Relaxed structures from a DFT study of these cases:
- pseudomorphic Ru on V(110)
- Ru (P63/mmc)

They can include metastable forms and reference structures, such as a clean host or a free molecule. Learned potentials proposed many of the starting structures, and made any amorphous part.

Whole layers (RuV8, net moment 1.2 μB), relaxed in r2SCAN+rVV10 with the first 2 atoms held:
9
Lattice="2.5766 0 0 1.7177 2.4292 0 0 0 36.7" pbc="T T F"
V 0 0 2
V 0.859 1.215 4.104
V 0.002 0.003 6.199
V 3.441 1.223 8.3
V 2.586 0.015 10.415
V 3.447 1.234 12.514
V 2.59 0.023 14.604
V 3.45 1.238 16.699
Ru 2.59 0.024 18.652

Whole layers (RuV8), relaxed in PBEsol with the first 2 atoms held:
9
Lattice="2.5623 0 0 1.7082 2.4158 0 0 0 36.4963" pbc="T T F"
V 0 0 1.989
V 0.854 1.208 4.081
V 1.71 2.415 6.152
V 0.857 1.206 8.244
V 1.713 2.413 10.342
V 0.86 1.204 12.433
V 1.714 2.412 14.516
V 0.86 1.204 16.601
Ru 1.714 2.412 18.564

Whole layers (RuV8), relaxed in rev-vdW-DF2 with the first 2 atoms held:
9
Lattice="2.5773 0 0 1.7182 2.4299 0 0 0 36.7099" pbc="T T F"
V 0 0 2.001
V 0.859 1.215 4.105
V 2.577 0.001 6.189
V 3.437 1.216 8.291
V 2.578 0.001 10.401
V 3.437 1.217 12.504
V 2.577 0.003 14.598
V 3.435 1.218 16.693
Ru 2.575 0.004 18.671

Whole layers (RuV8), relaxed in RPBE with the first 2 atoms held:
9
Lattice="2.6165 0 0 1.7443 2.4669 0 0 0 37.2685" pbc="T T F"
V 0 0 2.031
V 0.872 1.233 4.167
V 2.614 0.001 6.281
V 3.484 1.235 8.416
V 2.61 0.003 10.56
V 3.481 1.237 12.693
V 2.607 0.004 14.817
V 3.479 1.238 16.945
Ru 2.606 0.005 18.922

Whole layers (Ru2V8, net moment 1.3 μB), relaxed in r2SCAN+rVV10 with the first 2 atoms held:
10
Lattice="2.5766 0 0 1.7177 2.4292 0 0 0 36.7" pbc="T T F"
V 0 0 2
V 0.859 1.215 4.104
V 2.576 0.001 6.2
V 3.435 1.217 8.297
V 2.577 0.002 10.412
V 0.862 1.213 12.52
V 1.721 2.427 14.609
V 3.397 1.242 16.684
Ru 2.47 0.075 18.732
Ru 1.256 0.934 20.812

Whole layers (Ru2V8), relaxed in PBEsol with the first 2 atoms held:
10
Lattice="2.5623 0 0 1.7082 2.4158 0 0 0 36.4963" pbc="T T F"
V 0 0 1.989
V 0.854 1.208 4.081
V 1.709 2.415 6.153
V 0.856 1.205 8.24
V 1.712 2.41 10.337
V 0.86 1.2 12.435
V 1.717 2.405 14.513
V 3.392 1.22 16.58
Ru 2.476 0.056 18.635
Ru 1.267 0.913 20.715

Whole layers (Ru2V8), relaxed in rev-vdW-DF2 with the first 2 atoms held:
10
Lattice="2.5773 0 0 1.7182 2.4299 0 0 0 36.7099" pbc="T T F"
V 0 0 2
V 0.859 1.215 4.105
V 2.575 0.001 6.19
V 3.434 1.217 8.288
V 2.575 0.003 10.397
V 3.434 1.218 12.509
V 2.576 0.003 14.598
V 3.399 1.243 16.676
Ru 2.476 0.072 18.743
Ru 1.262 0.932 20.843

Whole layers (Ru2V8), relaxed in RPBE with the first 2 atoms held:
10
Lattice="2.6165 0 0 1.7443 2.4669 0 0 0 37.2685" pbc="T T F"
V 0 0 2.031
V 0.872 1.233 4.167
V 1.745 2.467 6.282
V 0.875 1.232 8.415
V 1.75 2.464 10.559
V 0.881 1.227 12.7
V 1.756 2.459 14.823
V 3.46 1.253 16.931
Ru 2.519 0.067 19.011
Ru 1.288 0.938 21.113

Whole layers (Ru3V8, net moment 1.1 μB), relaxed in r2SCAN+rVV10 with the first 2 atoms held:
11
Lattice="2.5766 0 0 1.7177 2.4292 0 0 0 36.7" pbc="T T F"
V 0 0 2
V 0.859 1.215 4.104
V 2.577 0.001 6.197
V 3.436 1.216 8.3
V 0.002 0.001 10.413
V 0.863 1.215 12.515
V 0.003 0.001 14.62
V 3.416 1.232 16.672
Ru 2.529 0.037 18.697
Ru 1.295 0.91 20.925
Ru 2.618 1.799 22.987

Whole layers (Ru3V8, net moment 1.2 μB), relaxed in r2SCAN+rVV10 with the first 2 atoms held:
11
Lattice="2.5766 0 0 1.7177 2.4292 0 0 0 36.7" pbc="T T F"
V 0 0 2
V 0.859 1.215 4.104
V 2.576 0 6.198
V 3.434 1.216 8.3
V 0 0 10.412
V 0.862 1.212 12.509
V 1.721 2.426 14.618
V 3.422 1.222 16.679
Ru 2.544 0.021 18.726
Ru 1.306 0.897 20.89
Ru 2.537 0.025 22.924

Whole layers (Ru3V8), relaxed in PBEsol with the first 2 atoms held:
11
Lattice="2.5623 0 0 1.7082 2.4158 0 0 0 36.4963" pbc="T T F"
V 0 0 1.989
V 0.854 1.208 4.081
V 1.708 2.415 6.151
V 0.854 1.207 8.244
V 1.708 2.414 10.339
V 0.857 1.205 12.428
V 1.711 2.413 14.525
V 3.401 1.216 16.578
Ru 2.525 0.024 18.633
Ru 1.296 0.894 20.795
Ru 2.523 0.025 22.834

Whole layers (Ru3V8), relaxed in rev-vdW-DF2 with the first 2 atoms held:
11
Lattice="2.5773 0 0 1.7182 2.4299 0 0 0 36.7099" pbc="T T F"
V 0 0 2
V 0.859 1.215 4.105
V 1.72 2.427 6.188
V 0.862 1.208 8.292
V 1.723 2.42 10.4
V 0.867 1.201 12.502
V 1.725 2.414 14.61
V 3.428 1.209 16.674
Ru 2.548 0.01 18.741
Ru 1.315 0.882 20.922
Ru 2.548 0.009 22.978

Whole layers (Ru3V8), relaxed in RPBE with the first 2 atoms held:
11
Lattice="2.6165 0 0 1.7443 2.4669 0 0 0 37.2685" pbc="T T F"
V 0 0 2.031
V 0.872 1.233 4.167
V 4.358 2.467 6.28
V 3.48 1.233 8.418
V 4.349 2.466 10.56
V 3.476 1.232 12.692
V 4.346 2.466 14.835
V 3.455 1.246 16.928
Ru 2.561 0.028 19.006
Ru 1.309 0.914 21.198
Ru 2.558 0.03 23.255

Whole layers (RuV8, net moment 1.2 μB), relaxed in r2SCAN+rVV10 with the first 2 atoms held:
9
Lattice="2.5766 0 0 1.7177 2.4292 0 0 0 36.7" pbc="T T F"
V 0 0 2
V 0.859 1.215 4.104
V 1.718 2.429 6.198
V 0.86 1.213 8.303
V 1.72 2.426 10.411
V 0.86 1.211 12.509
V 1.718 2.426 14.57
Ru 0.86 1.212 16.647
V 1.718 2.426 18.666

Whole layers (RuV8), relaxed in PBEsol with the first 2 atoms held:
9
Lattice="2.5623 0 0 1.7082 2.4158 0 0 0 36.4963" pbc="T T F"
V 0 0 1.989
V 0.854 1.208 4.081
V 1.71 2.415 6.151
V 0.856 1.207 8.247
V 1.711 2.415 10.337
V 0.858 1.207 12.427
V 1.713 2.414 14.481
Ru 0.859 1.206 16.558
V 1.714 2.414 18.578

Whole layers (RuV8), relaxed in rev-vdW-DF2 with the first 2 atoms held:
9
Lattice="2.5773 0 0 1.7182 2.4299 0 0 0 36.7099" pbc="T T F"
V 0 0 2.001
V 0.859 1.215 4.105
V 2.576 0.001 6.188
V 3.434 1.217 8.295
V 2.573 0.003 10.397
V 3.431 1.219 12.499
V 2.572 0.004 14.563
Ru 3.431 1.219 16.655
V 2.572 0.004 18.692

Whole layers (RuV8), relaxed in RPBE with the first 2 atoms held:
9
Lattice="2.6165 0 0 1.7443 2.4669 0 0 0 37.2685" pbc="T T F"
V 0 0 2.031
V 0.872 1.233 4.167
V 1.746 2.466 6.281
V 0.875 1.232 8.422
V 1.748 2.465 10.559
V 0.876 1.231 12.692
V 1.749 2.464 14.786
Ru 0.877 1.231 16.896
V 1.75 2.464 18.935
